Relaxed point defects in SrTiV2O8 (C2/m)

Each is one defect in a periodic cell, named by the atoms that it adds and removes. Nearby atoms may have rearranged, and its site needn't be the most stable one. Unless it was free, the lattice is the bulk crystal's, which may come from another functional.

One O vacancy (O63Sr8Ti8V16, charge +2), loosely relaxed in r2SCAN:
95
Lattice="0 -11.2157 0 -8.3882 -5.6078 -7.0902 8.7478 -5.6078 -7.2555" pbc="T T T"
V 1.274 -19.653 -12.533
O 0.561 -10.08 -12.494
V 1.388 -14.122 -12.42
O 0.535 -15.654 -12.324
O 0.231 -18.331 -12.109
O 0.365 -12.701 -12.108
O 2.547 -19.669 -11.449
O 2.588 -14.137 -11.225
O -1.633 -16.753 -11.023
O -1.655 -11.157 -10.992
Ti 0.122 -11.109 -11.02
Ti 0.246 -16.874 -10.802
Ti 4.485 -14.172 -10.813
Ti 4.335 -8.676 -10.757
Ti -4.015 -19.532 -10.681
Ti -3.875 -13.94 -10.587
O 2.11 -17.014 -10.482
O -2.101 -8.414 -10.344
O -1.868 -13.808 -10.192
O 3.468 -10.323 -9.902
O 0.279 -9.751 -9.655
O 4.403 -15.681 -9.574
O 0.926 -12.28 -9.586
O 0.273 -15.333 -9.505
O -4.105 -18.07 -9.4
O -4.075 -12.447 -9.396
V 3.314 -17.041 -9.268
V -0.393 -13.761 -9.344
O -0.052 -18.054 -9.228
O 3.849 -12.995 -9.208
O -4.274 -9.541 -9.158
V -0.818 -8.414 -9.232
O 3.994 -7.451 -9.238
V -5.1 -16.671 -9.059
O -4.177 -15.151 -9.116
V 2.743 -11.686 -9.112
V -5.137 -11.065 -9.108
O 2.68 -16.733 -7.772
O 7.118 -13.727 -7.703
O -0.749 -13.594 -7.749
O -1.406 -8.778 -7.711
O -5.752 -11.314 -7.584
O 7.274 -8.201 -7.611
O -5.675 -16.864 -7.516
O 2.557 -11.271 -7.543
Sr 0.224 -16.456 -7.168
Sr 4.533 -14.385 -7.209
Sr 4.649 -8.76 -7.168
Sr -4.334 -13.609 -7.057
Sr -0.097 -10.967 -7.107
Sr -4.019 -8.091 -7.105
O -6.895 -13.75 -6.804
O -2.657 -11.568 -6.651
O 6.145 -10.913 -6.659
O -6.698 -8.274 -6.668
O 6.136 -5.343 -6.682
O 2.011 -14.187 -6.59
O 2.165 -8.453 -6.58
O -2.422 -5.894 -6.632
V 5.508 -5.605 -5.172
V 1.31 -13.904 -5.117
O 4.711 -12.767 -5.129
O 0.481 -12.353 -5.122
V -3.125 -11.266 -5.078
V 5.539 -11.208 -5.131
O -3.967 -9.699 -5.066
V 1.448 -8.28 -5.109
O 4.819 -7.196 -5.123
O 0.532 -6.759 -5.128
V -3.033 -5.639 -5.1
O -3.871 -4.074 -5.063
O 0.384 -9.677 -4.881
O 4.451 -4.278 -4.863
O 0.229 -4.055 -4.86
O 4.533 -9.833 -4.796
O -4.079 -7 -4.765
O -4.054 -12.661 -4.609
O -1.735 -11.124 -4.128
O -1.75 -5.646 -3.985
O 2.504 -13.858 -3.893
O 2.64 -8.226 -3.879
Ti 0.129 -11.132 -3.633
Ti 0.142 -5.582 -3.639
O 1.997 -5.441 -3.168
O 1.953 -11.074 -3.03
O -2.459 -8.347 -3.04
O -2.713 -3.241 -2.685
O -0.266 -12.736 -2.502
O -0.034 -7.089 -2.38
O -0.32 -9.993 -2.082
O -0.232 -4.376 -2.071
V -1.097 -8.416 -1.998
V -1.161 -2.916 -1.963
Sr 0.075 -0.442 -0.168
Sr -0.06 -5.885 -0.073

One Sr vacancy (O64Sr7Ti8V16, charge -2), relaxed in r2SCAN:
95
Lattice="0 -11.2157 0 -8.3882 -5.6078 -7.0902 8.7478 -5.6078 -7.2555" pbc="T T T"
V 1.458 -19.602 -12.365
V 1.462 -14.057 -12.368
O 0.457 -18.172 -12.162
O 0.475 -15.502 -12.186
O 0.525 -9.831 -12.157
O 0.514 -12.624 -12.141
O -1.614 -11.209 -11.318
O 2.674 -19.6 -11.163
O 2.674 -14.059 -11.159
O -1.648 -16.818 -11.09
Ti 0.247 -11.218 -10.931
Ti 0.247 -16.822 -10.756
O 2.158 -16.83 -10.434
O -2.113 -13.974 -10.433
O 2.141 -11.224 -10.404
O -2.114 -8.443 -10.43
O 4.336 -18.277 -9.409
O 0.057 -15.461 -9.364
O 4.331 -15.379 -9.401
O 4.316 -12.688 -9.38
O 0.009 -12.534 -9.353
O 0.02 -9.88 -9.37
O 4.312 -9.755 -9.383
O -4.134 -18.28 -9.318
O 0.048 -18.17 -9.349
O -4.128 -15.367 -9.335
O -4.226 -12.68 -9.287
O -4.215 -9.75 -9.29
V 3.368 -16.831 -9.241
V -0.914 -13.989 -9.211
V 3.352 -11.224 -9.223
V -0.913 -8.434 -9.21
V -5.066 -16.819 -9.053
V -5.176 -11.211 -9.142
O 2.694 -16.84 -7.719
O -1.589 -14.021 -7.689
O 6.976 -13.898 -7.736
O 2.698 -11.222 -7.695
O 6.953 -8.513 -7.736
O -1.582 -8.428 -7.685
O -5.853 -11.204 -7.632
O -5.403 -16.798 -7.447
Sr 0.184 -16.805 -7.175
Sr 4.491 -14.095 -7.224
Sr 0.176 -11.19 -7.178
Sr 4.471 -8.332 -7.227
Sr -4.128 -14.1 -7.131
Sr -4.113 -8.352 -7.126
O 5.765 -5.594 -6.905
O 1.956 -14.033 -6.663
O -2.344 -11.213 -6.662
O 6.221 -11.22 -6.72
O 1.94 -8.424 -6.663
O -6.616 -13.887 -6.622
O -6.598 -8.514 -6.618
O -2.328 -5.613 -6.63
V 5.429 -5.601 -5.299
V 5.539 -11.212 -5.213
V 1.281 -13.99 -5.141
O 4.581 -12.676 -5.062
V -2.994 -11.219 -5.132
O 4.586 -9.744 -5.071
V 1.271 -8.432 -5.138
V -3.008 -5.612 -5.111
O -3.954 -12.687 -4.974
O 0.358 -12.535 -5.004
O 0.34 -9.881 -4.984
O -3.957 -9.755 -4.969
O 4.494 -7.059 -5.026
O 0.31 -6.953 -4.999
O -3.976 -4.163 -4.951
O 0.305 -4.244 -4.986
O 4.493 -4.146 -5.022
O -3.972 -7.063 -4.948
O -1.779 -11.222 -3.956
O 2.477 -13.976 -3.918
O 2.476 -8.447 -3.922
O -1.799 -5.611 -3.916
Ti 4.376 -14.012 -3.628
Ti 4.376 -8.408 -3.634
Ti 0.111 -5.605 -3.593
Ti -4.193 -2.811 -3.55
Ti -4.195 -8.417 -3.547
Ti 0.115 -11.222 -3.426
O 2.007 -5.599 -3.26
O -2.315 -8.385 -3.194
O -2.315 -2.844 -3.197
O 1.977 -11.215 -3.034
O -0.154 -12.623 -2.216
O -0.162 -9.831 -2.201
O -0.097 -6.954 -2.189
O -0.118 -4.284 -2.164
V -1.097 -8.388 -1.992
V -1.107 -2.838 -1.986
Sr 0.004 -5.647 -0.004

One Ti vacancy (O64Sr8Ti7V16, charge -4), loosely relaxed in r2SCAN:
95
Lattice="0 -11.2157 0 -8.3882 -5.6078 -7.0902 8.7478 -5.6078 -7.2555" pbc="T T T"
O 0.701 -20.884 -12.701
O 0.497 -12.731 -12.669
V 1.494 -19.468 -12.467
V 1.461 -14.042 -12.471
O 0.458 -15.486 -12.199
O 0.39 -18.129 -12.147
O -1.558 -11.05 -11.89
O 2.673 -19.576 -11.158
O 2.608 -13.819 -11.141
O -1.653 -16.724 -11.027
Ti 4.473 -19.605 -10.8
Ti 0.272 -16.769 -10.762
Ti 4.39 -14.016 -10.766
Ti -3.933 -19.605 -10.72
Ti -3.856 -14.012 -10.75
O 2.196 -16.732 -10.492
O -2.074 -13.822 -10.371
O -2.134 -8.361 -10.359
O 4.416 -18.075 -9.579
O 4.518 -12.506 -9.576
O 2.101 -11.056 -9.618
O -4.056 -15.58 -9.544
O -4.044 -9.974 -9.536
O 0.145 -18.121 -9.368
O 0.096 -15.473 -9.335
V 3.325 -16.746 -9.226
O 4.109 -15.161 -9.199
O -4.287 -12.883 -9.167
V -5.079 -11.324 -9.177
O 4.369 -9.503 -9.235
V -5.143 -16.888 -9.147
O -4.356 -7.245 -9.143
V -0.918 -14.042 -9.049
V 3.603 -11.09 -9.016
V -0.954 -8.25 -9.05
O 0.025 -12.719 -8.842
O -0.159 -9.662 -8.808
O 2.565 -17.085 -7.784
O 6.939 -14.267 -7.779
O 6.871 -8.421 -7.803
O -5.687 -16.515 -7.627
O -1.695 -14.365 -7.598
O -5.583 -11.022 -7.631
O -1.696 -7.809 -7.6
O 3.396 -11.351 -7.347
Sr -0.157 -16.831 -7.19
Sr 8.073 -16.772 -7.188
Sr 4.557 -13.635 -7.194
Sr 0.866 -11.165 -7.241
Sr 4.38 -8.027 -7.235
Sr -4.172 -14.434 -7.134
Sr -8.078 -11.246 -7.082
Sr -4.036 -8.823 -7.132
O 5.546 -5.746 -7.08
O -6.513 -13.423 -6.662
O -6.498 -8.724 -6.664
O 2.001 -8.67 -6.653
O 2.059 -14.016 -6.632
O 6.365 -11.475 -6.642
O -2.54 -10.911 -6.646
O -2.658 -5.424 -6.649
V 5.333 -5.481 -5.412
O 4.561 -15.111 -5.195
V 5.605 -11.132 -5.2
O 4.822 -9.548 -5.228
V 1.323 -14.081 -5.142
O -3.854 -12.857 -5.124
V -3.075 -11.281 -5.123
V 1.33 -8.513 -5.128
O -3.928 -7.278 -5.093
V -3.141 -5.719 -5.094
O 0.362 -12.614 -5.021
O 0.332 -9.932 -4.971
O 0.4 -7.014 -5.019
O 0.353 -4.335 -5.008
O 4.415 -6.897 -4.853
O 4.517 -12.463 -4.849
O -4.16 -9.973 -4.718
O -4.17 -4.368 -4.727
O -1.77 -5.724 -4.061
O -1.78 -11.303 -4
O 2.533 -8.553 -3.95
O 2.464 -14.085 -3.9
Ti 0.087 -11.323 -3.591
Ti 0.091 -5.691 -3.595
O -2.286 -2.874 -3.281
O 1.956 -11.304 -3.186
O -2.356 -8.558 -3.225
O 1.955 -5.724 -3.139
O -0.187 -12.618 -2.162
O -0.153 -9.937 -2.208
O -0.215 -7.018 -2.174
O -0.173 -4.341 -2.176
V -1.147 -8.516 -2.054
V -1.144 -2.872 -2.04

One Ti vacancy (O64Sr8Ti7V16, charge -3, atomic moments summing to 0.8 μB), loosely relaxed in r2SCAN:
95
Lattice="0 -11.2157 0 -8.3882 -5.6078 -7.0902 8.7478 -5.6078 -7.2555" pbc="T T T"
O 0.712 -20.895 -12.719
O 0.495 -12.729 -12.681
V 1.502 -19.469 -12.458
V 1.461 -14.047 -12.464
O 0.394 -18.136 -12.15
O 0.46 -15.49 -12.206
O -1.535 -11.042 -11.902
O 2.673 -19.582 -11.166
O 2.6 -13.82 -11.149
O -1.64 -16.731 -11.024
Ti 4.497 -19.606 -10.81
Ti 0.273 -16.771 -10.757
Ti 4.402 -14.012 -10.773
Ti -3.956 -19.605 -10.708
Ti -3.867 -14.01 -10.742
O 2.184 -16.738 -10.497
O -2.069 -13.819 -10.364
O -2.134 -8.367 -10.349
O 4.415 -18.075 -9.587
O 4.499 -12.507 -9.581
O 2.082 -11.045 -9.611
O -4.051 -15.576 -9.54
O -4.06 -9.97 -9.515
O 0.144 -18.13 -9.367
O 0.096 -15.476 -9.331
V 3.328 -16.748 -9.234
O 4.102 -15.162 -9.21
O -4.292 -12.878 -9.158
V -5.091 -11.324 -9.16
O 4.365 -9.505 -9.249
V -5.142 -16.884 -9.144
V -0.917 -14.043 -9.055
V -0.961 -8.252 -9.056
O -4.351 -7.242 -9.137
V 3.592 -11.087 -9.019
O 0.031 -12.716 -8.84
O -0.17 -9.676 -8.792
O 2.571 -17.084 -7.791
O 6.942 -14.264 -7.78
O 6.876 -8.417 -7.806
O -5.684 -16.51 -7.624
O -1.676 -14.343 -7.587
O -5.618 -11.026 -7.612
O -1.685 -7.833 -7.589
O 3.406 -11.345 -7.349
Sr 8.051 -16.777 -7.219
Sr 4.552 -13.641 -7.194
Sr 0.89 -11.17 -7.214
Sr 4.382 -8.035 -7.235
Sr -0.103 -5.624 -7.164
Sr -4.162 -14.437 -7.137
Sr -8.137 -11.258 -7.11
Sr -4.041 -8.823 -7.129
O 5.537 -5.74 -7.077
O -6.523 -13.45 -6.673
O -6.514 -8.701 -6.677
O 1.996 -8.667 -6.653
O -2.624 -5.429 -6.662
O 2.054 -14.013 -6.629
O 6.359 -11.474 -6.636
O -2.543 -10.905 -6.648
V 5.344 -5.479 -5.407
O 4.569 -15.114 -5.18
V 5.602 -11.135 -5.193
O 4.827 -9.551 -5.217
V 1.321 -14.078 -5.138
O -3.861 -12.852 -5.129
V -3.078 -11.276 -5.125
V 1.332 -8.512 -5.125
O -3.928 -7.272 -5.099
V -3.129 -5.718 -5.107
O 0.361 -12.613 -5.019
O 0.336 -9.93 -4.968
O 0.403 -7.013 -5.017
O 0.354 -4.333 -5.005
O 4.519 -12.467 -4.839
O 4.433 -6.896 -4.846
O -4.167 -9.968 -4.723
O -4.155 -4.362 -4.746
O -1.77 -5.725 -4.063
O -1.782 -11.299 -4.003
O 2.541 -8.548 -3.951
O 2.464 -14.084 -3.893
Ti 0.087 -11.319 -3.591
Ti 0.091 -5.69 -3.596
O -2.284 -2.871 -3.289
O 1.957 -11.3 -3.181
O -2.364 -8.553 -3.227
O 1.955 -5.726 -3.133
O -0.186 -12.616 -2.163
O -0.159 -9.934 -2.211
O -0.218 -7.018 -2.177
O -0.174 -4.338 -2.179
V -1.151 -8.514 -2.058
V -1.142 -2.869 -2.043

One interstitial O atom (O65Sr8Ti8V16, charge -2), loosely relaxed in r2SCAN:
97
Lattice="0 -11.2157 0 -8.3882 -5.6078 -7.0902 8.7478 -5.6078 -7.2555" pbc="T T T"
V 1.444 -19.608 -12.329
V 1.446 -14.079 -12.335
O 0.535 -12.569 -12.335
O 0.509 -9.889 -12.305
O 0.467 -18.193 -12.013
O 0.454 -15.471 -11.98
O -1.578 -11.262 -11.254
O 2.679 -19.719 -11.169
O 2.707 -13.972 -11.211
O -1.657 -16.861 -10.98
Ti 0.331 -11.239 -10.921
Ti -4.063 -19.546 -10.668
Ti -4.059 -14.124 -10.674
Ti 0.221 -16.853 -10.58
O 2.209 -11.246 -10.527
O -2.153 -14.133 -10.327
O -2.141 -8.378 -10.347
O 2.107 -16.855 -10.233
O 4.445 -15.444 -9.498
O 0.101 -12.62 -9.526
O 0.068 -9.894 -9.49
O 4.384 -18.344 -9.425
O -4.174 -12.618 -9.444
O 4.33 -9.809 -9.388
O -4.399 -18.309 -9.293
O 4.265 -12.74 -9.298
O -4.236 -9.716 -9.32
O 0.016 -18.202 -9.182
V 3.509 -16.864 -9.242
O 0.015 -15.514 -9.171
O -4.42 -15.262 -9.157
V -0.899 -14.013 -9.18
V 3.33 -11.251 -9.23
V -5.175 -11.198 -9.167
V -0.916 -8.479 -9.174
V -5.305 -16.793 -8.927
O -6.471 -16.789 -7.771
O 2.515 -11.173 -7.79
O 7.069 -14.383 -7.687
O -1.521 -13.711 -7.671
O -1.574 -8.72 -7.664
O 7.003 -8.034 -7.74
O 3.103 -16.797 -7.616
O -5.598 -11.307 -7.539
Sr 8.284 -16.822 -7.373
Sr -0.096 -11.261 -7.298
Sr 4.478 -14.368 -7.215
Sr 4.456 -8.287 -7.225
Sr -4.112 -13.621 -7.137
Sr -4.153 -8.489 -7.121
Sr -8.078 -11.209 -6.982
O -4.108 -5.817 -7.046
Sr 0.675 -5.622 -7.027
O 5.855 -5.576 -6.779
O 1.894 -14.333 -6.704
O -2.561 -11.311 -6.681
O 1.912 -8.075 -6.676
O -6.673 -13.76 -6.592
O 6.448 -11.179 -6.636
O -6.699 -8.753 -6.611
O -1.669 -5.43 -6.516
V -3.093 -5.567 -5.695
V 1.245 -14.065 -5.183
O 0.369 -12.539 -5.158
V 5.627 -11.251 -5.199
O 0.387 -9.895 -5.173
V 1.246 -8.361 -5.165
V 5.425 -5.651 -5.165
O -3.795 -15.21 -5.111
O 4.687 -12.739 -5.13
V -3.032 -11.206 -5.077
O 4.615 -9.814 -5.047
O 4.541 -7.14 -5.011
O -3.97 -9.747 -4.94
O -3.702 -7.154 -4.944
O 4.478 -4.226 -4.917
O -4.048 -12.601 -4.83
O 0.244 -6.998 -4.835
O 0.28 -4.229 -4.833
O 2.474 -13.952 -4.015
O -1.7 -11.2 -4.034
O 2.464 -8.461 -3.98
O -1.929 -5.576 -3.921
Ti 0.27 -11.211 -3.71
Ti -4.112 -8.306 -3.603
Ti -4.14 -2.931 -3.617
Ti -0.275 -5.602 -3.485
O 2.104 -11.19 -3.295
O -2.285 -2.795 -3.188
O -2.27 -8.427 -3.114
O 1.872 -5.58 -3.051
O -0.052 -12.578 -2.337
O -0.039 -9.847 -2.333
V -1.045 -8.473 -1.955
O -0.234 -6.933 -1.977
O -0.261 -4.26 -1.982
V -1.082 -2.73 -1.994

One interstitial O atom (O65Sr8Ti8V16, charge -1, atomic moments summing to 0.8 μB), loosely relaxed in r2SCAN:
97
Lattice="0 -11.2157 0 -8.3882 -5.6078 -7.0902 8.7478 -5.6078 -7.2555" pbc="T T T"
V 1.454 -19.673 -12.322
V 1.438 -14.129 -12.318
O 0.54 -12.611 -12.3
O 0.49 -9.926 -12.253
O 0.503 -18.22 -12.064
O 0.439 -15.517 -11.999
O 2.693 -14.071 -11.174
O -1.594 -11.323 -11.209
O 2.682 -19.766 -11.143
O -1.645 -16.932 -11.035
Ti 0.302 -11.301 -10.873
Ti -4.051 -14.071 -10.682
Ti 0.224 -16.923 -10.608
O 2.184 -11.301 -10.478
O -2.148 -8.487 -10.366
O -2.155 -14.167 -10.343
O 2.114 -16.918 -10.223
O 4.52 -15.554 -9.609
O 0.078 -12.651 -9.465
O -4.126 -12.513 -9.524
O 0.068 -9.937 -9.454
O 4.432 -9.926 -9.501
O -4.249 -18.184 -9.43
O -0.015 -18.25 -9.206
V 3.507 -16.902 -9.229
O 0.015 -15.561 -9.214
V -0.914 -14.071 -9.18
O 4.211 -12.835 -9.244
V 3.358 -11.292 -9.24
V -5.207 -11.167 -9.189
O -4.354 -9.622 -9.223
V -0.939 -8.538 -9.171
O 4.291 -7.252 -9.249
O -4.462 -15.168 -9.148
V -5.237 -16.769 -9.023
O 2.642 -11.038 -7.762
O -6.237 -17.039 -7.718
O 7.068 -14.207 -7.711
O -1.55 -13.848 -7.666
O -1.609 -8.769 -7.667
O 7.023 -8.054 -7.74
O 3.06 -16.608 -7.646
O -5.714 -11.433 -7.613
Sr 8.429 -16.801 -7.35
Sr -0.076 -11.258 -7.272
Sr 4.491 -14.436 -7.216
Sr 4.491 -8.729 -7.197
Sr -4.116 -13.591 -7.131
Sr -4.189 -8.243 -7.145
O -3.935 -5.66 -7.082
Sr 0.633 -5.606 -7.076
Sr -8.18 -11.179 -6.996
O 1.888 -14.195 -6.716
O 6.267 -11.006 -6.665
O 1.938 -8.048 -6.683
O 5.975 -5.425 -6.742
O -6.642 -13.939 -6.584
O -2.556 -11.437 -6.638
O -6.698 -8.789 -6.591
O -1.787 -5.638 -6.547
V -3.044 -5.501 -5.425
V 1.247 -14.008 -5.19
O 4.724 -12.84 -5.191
V 5.565 -11.293 -5.181
O 0.396 -9.85 -5.16
V 1.258 -8.311 -5.18
O 4.654 -7.257 -5.154
V 5.455 -5.702 -5.181
O -3.759 -15.13 -5.092
O 0.342 -12.503 -5.117
V -3.056 -11.149 -5.07
O -3.887 -9.61 -5.062
O 4.491 -9.94 -4.899
O 0.244 -6.939 -4.876
O 0.279 -4.206 -4.902
O -3.925 -6.96 -4.837
O 4.426 -4.341 -4.843
O -4.128 -12.48 -4.711
O 2.475 -13.917 -4.019
O -1.72 -11.126 -4.021
O 2.464 -8.351 -3.987
O -1.891 -5.516 -3.978
Ti 0.212 -11.147 -3.702
Ti 4.34 -13.995 -3.612
Ti -4.147 -8.337 -3.582
Ti -0.154 -5.545 -3.517
Ti -4.173 -2.848 -3.537
O 2.062 -11.131 -3.27
O -2.287 -8.328 -3.153
O -2.296 -2.713 -3.186
O 1.878 -5.535 -3.148
O -0.063 -12.52 -2.312
O -0.06 -9.8 -2.296
V -1.054 -8.395 -1.985
O -0.192 -6.877 -2.047
O -0.233 -4.223 -2.045
V -1.076 -2.689 -2.004

One interstitial Sr atom (O64Sr9Ti8V16, charge +2), loosely relaxed in r2SCAN:
97
Lattice="0 -11.2157 0 -8.3882 -5.6078 -7.0902 8.7478 -5.6078 -7.2555" pbc="T T T"
V 1.383 -19.673 -12.373
O 0.62 -15.661 -12.378
V 1.401 -14.106 -12.363
O 0.671 -10.085 -12.416
O 0.405 -12.696 -12.026
O 0.336 -18.351 -11.943
O -1.653 -11.051 -11.355
O 2.736 -19.834 -11.338
O -1.608 -16.628 -11.166
O 2.681 -13.934 -11.24
Ti 0.235 -16.776 -10.757
Ti 4.579 -14.13 -10.771
Ti 0.106 -11.161 -10.725
O -2.138 -13.858 -10.456
O 2.153 -16.835 -10.437
O -2.177 -8.173 -10.356
O 2.047 -11.234 -10.285
O 4.449 -18.207 -9.641
O 0.172 -15.232 -9.562
O 4.385 -12.55 -9.574
O 0.095 -9.627 -9.609
O -4.072 -15.505 -9.542
O -4.065 -9.865 -9.479
V 3.4 -16.838 -9.295
O 4.196 -15.252 -9.264
V -0.944 -13.912 -9.251
O 4.18 -9.667 -9.288
O -0.052 -17.926 -9.213
O -4.298 -12.786 -9.205
O -0.178 -12.306 -9.233
V 3.353 -11.209 -9.159
V -0.922 -8.24 -9.218
V -5.153 -16.803 -9.142
V -5.112 -11.226 -9.148
O -4.376 -7.158 -9.099
O 2.777 -17.163 -7.787
O -1.591 -14.186 -7.752
O 7.067 -13.911 -7.753
O 6.979 -8.282 -7.787
O -1.494 -8.572 -7.696
O -5.669 -16.382 -7.596
O 2.799 -11.477 -7.62
O -5.689 -10.966 -7.613
Sr 8.719 -11.648 -7.262
Sr 4.336 -8.071 -7.253
Sr 8.159 -6.012 -7.315
Sr 0.347 -16.44 -7.178
Sr -4.107 -14.243 -7.199
Sr 4.445 -13.63 -7.198
Sr 0.158 -10.818 -7.162
Sr -4.016 -8.87 -7.13
O 5.772 -5.69 -6.859
O 6.096 -11.386 -6.732
O 1.811 -8.73 -6.653
O 1.881 -14.305 -6.61
O -6.789 -13.708 -6.633
O -2.408 -11.089 -6.606
O -6.644 -8.092 -6.577
O -2.072 -5.642 -6.599
Sr -5.918 -5.863 -5.321
V 5.334 -5.445 -5.264
V 5.503 -11.068 -5.215
O 4.677 -9.517 -5.219
O 4.567 -15.108 -5.147
V 1.232 -13.999 -5.106
O -3.878 -12.906 -5.098
O 0.41 -12.436 -5.135
V -3.037 -11.36 -5.09
V 1.223 -8.423 -5.123
O -3.831 -7.237 -5.123
O 0.469 -6.832 -5.119
V -2.792 -5.792 -5.126
O 4.349 -6.819 -4.884
O -3.929 -4.438 -4.941
O 4.443 -12.417 -4.841
O -4.092 -9.982 -4.782
O 0.136 -9.753 -4.791
O 0.187 -4.146 -4.785
O 2.474 -8.479 -3.967
O 2.444 -13.985 -3.907
O -1.818 -11.412 -3.913
O -1.729 -5.834 -3.815
Ti 4.349 -8.359 -3.667
Ti 4.316 -13.902 -3.588
Ti 0.077 -11.299 -3.583
Ti 0.168 -5.689 -3.567
Ti -4.145 -2.891 -3.579
O -2.322 -8.551 -3.188
O 2.015 -5.587 -3.203
O -2.302 -3.074 -3.231
O 1.939 -11.205 -3.145
O -0.085 -12.81 -2.328
O 0.032 -7.223 -2.324
O -0.287 -10.123 -2.029
V -1.061 -8.551 -2.02
O -0.195 -4.495 -1.998
V -1.086 -2.995 -2.028

One interstitial Ti atom (O64Sr8Ti9V16, charge +4), loosely relaxed in r2SCAN:
97
Lattice="0 -11.2157 0 -8.3882 -5.6078 -7.0902 8.7478 -5.6078 -7.2555" pbc="T T T"
O 1.091 -10.33 -12.64
O 0.706 -15.795 -12.46
V 1.585 -19.79 -12.429
V 1.605 -14.345 -12.339
O 0.774 -12.756 -12.312
O 0.393 -18.537 -12.057
O -1.395 -11.24 -11.74
O 2.741 -19.835 -11.199
O -1.532 -16.826 -11.245
O 2.57 -14.282 -10.983
Ti 0.268 -11.273 -10.884
Ti 0.295 -17.007 -10.834
O 2.297 -11.427 -10.778
Ti 4.551 -14.206 -10.675
Ti -4.133 -19.532 -10.598
O 2.198 -17.032 -10.467
O -2.184 -14.018 -10.349
O -2.209 -8.323 -10.161
O 0.244 -9.73 -9.882
O 0.167 -15.389 -9.68
O 4.471 -9.998 -9.588
O 4.444 -15.579 -9.469
O -0.007 -12.438 -9.473
O -4.209 -12.476 -9.387
V 3.395 -11.332 -9.383
O -0.005 -18.061 -9.252
V -0.848 -14.034 -9.316
O 4.225 -12.859 -9.293
V -0.781 -8.412 -9.278
O -4.266 -18.054 -9.244
V 3.356 -16.997 -9.228
O 4.234 -7.306 -9.249
O -4.337 -15.217 -9.083
V -5.265 -11.072 -9.118
O -4.357 -9.555 -9.121
V -5.231 -16.672 -8.896
O 2.61 -11.089 -7.957
O 2.63 -16.771 -7.769
O 6.959 -13.782 -7.808
O 6.944 -8.149 -7.766
O -1.349 -14.238 -7.739
O -1.168 -8.821 -7.707
O -5.963 -11.235 -7.641
Sr 7.935 -5.787 -7.353
Sr 8.554 -11.65 -7.306
O -5.792 -16.814 -7.193
Sr 0.149 -16.439 -7.193
Sr 0.191 -10.939 -7.158
Sr 4.414 -8.809 -7.187
Sr 4.354 -14.228 -7.137
Sr -3.884 -13.594 -7.13
Sr -3.586 -8.279 -7.132
O 5.549 -16.541 -6.905
O 5.927 -10.996 -6.741
O 1.84 -14.103 -6.61
O -6.465 -13.769 -6.598
O -2.426 -11.377 -6.586
O 1.888 -8.575 -6.604
O -2.367 -5.953 -6.603
O -6.115 -8.116 -6.328
Ti -6.17 -6.246 -5.505
V 5.355 -5.611 -5.271
O -3.811 -15.227 -5.167
V 5.464 -11.217 -5.158
V 1.196 -13.891 -5.095
O 0.374 -12.34 -5.054
V -3.056 -11.171 -5.057
V 1.219 -8.296 -5.115
O 4.597 -7.159 -5.101
O 0.366 -6.752 -5.115
V -3.032 -5.555 -5.128
O 4.627 -12.759 -5.028
O -3.934 -9.627 -5.03
O -4.394 -6.764 -4.897
O -4.085 -12.542 -4.786
O 4.435 -9.863 -4.793
O 0.198 -9.698 -4.81
O 0.13 -4.042 -4.839
O 4.474 -4.243 -4.718
O 2.419 -13.854 -3.895
O -1.837 -11.205 -3.873
O 2.427 -8.276 -3.9
O -1.865 -5.633 -3.918
Ti 0.043 -11.151 -3.551
Ti 4.276 -8.334 -3.56
Ti 0.076 -5.537 -3.607
Ti -4.133 -2.815 -3.526
O -2.37 -8.311 -3.312
O 1.929 -5.428 -3.254
O -2.286 -2.803 -3.238
O 1.914 -11.035 -2.917
O -0.069 -7.077 -2.351
O -0.092 -12.648 -2.254
O -0.356 -9.941 -2.05
V -1.155 -8.391 -2.082
O -0.273 -4.375 -2.016
V -1.099 -2.834 -2.003
